Relaxed crystal structures

Ca6La2O9 (P-31m), relaxed in r2SCAN:
{"group": "P-31m", "cell": {"a": 5.979, "c": 8.541}, "sites": [["La", "2c", "1/3", "2/3", 0], ["Ca", "6k", 0.6732, 0, 0.3393], ["O", "6k", 0.3661, 0, 0.1806], ["O", "1b", 0, 0, 0.5], ["O", "2d", "1/3", "2/3", 0.5]]}

LaY3O6 (R3), relaxed in r2SCAN:
{"group": "R3", "cell": {"a": 5.894, "c": 15.163}, "sites": [["La", "3a", 0, 0, 0.358], ["Y", "3a", 0, 0, 0.1344], ["Y", "3a", 0, 0, 0.6297], ["Y", "3a", 0, 0, 0.8464], ["O", "9b", 0.2955, -0.0083, 0.2346], ["O", "9b", 0.7029, 0.9704, 0.7374]]}

LaY3O6 (R-3m), relaxed in r2SCAN:
{"group": "R-3m", "cell": {"a": 7.902, "c": 8.548}, "sites": [["La", "3a", 0, 0, 0], ["Y", "9e", 0.5, 0, 0], ["O", "18h", 0.1534, 0.8466, 0.6074]]}

Na3LaO2(O2) (P63/mmc), relaxed in r2SCAN:
{"group": "P6_3/mmc", "cell": {"a": 3.671, "c": 19.387}, "sites": [["La", "2a", 0, 0, 0], ["Na", "4f", "1/3", "2/3", 0.6431], ["Na", "2c", "1/3", "2/3", 0.25], ["O", "4f", "1/3", "2/3", 0.0627], ["O", "4e", 0, 0, 0.2101]]}

Na3LaO2(O2) (P63/mmc), relaxed in r2SCAN:
{"group": "P6_3/mmc", "cell": {"a": 3.649, "c": 20.103}, "sites": [["La", "2a", 0, 0, 0], ["Na", "4f", "1/3", "2/3", 0.6425], ["Na", "2b", 0, 0, 0.25], ["O", "4f", "1/3", "2/3", 0.061], ["O", "4f", "1/3", "2/3", 0.2113]]}
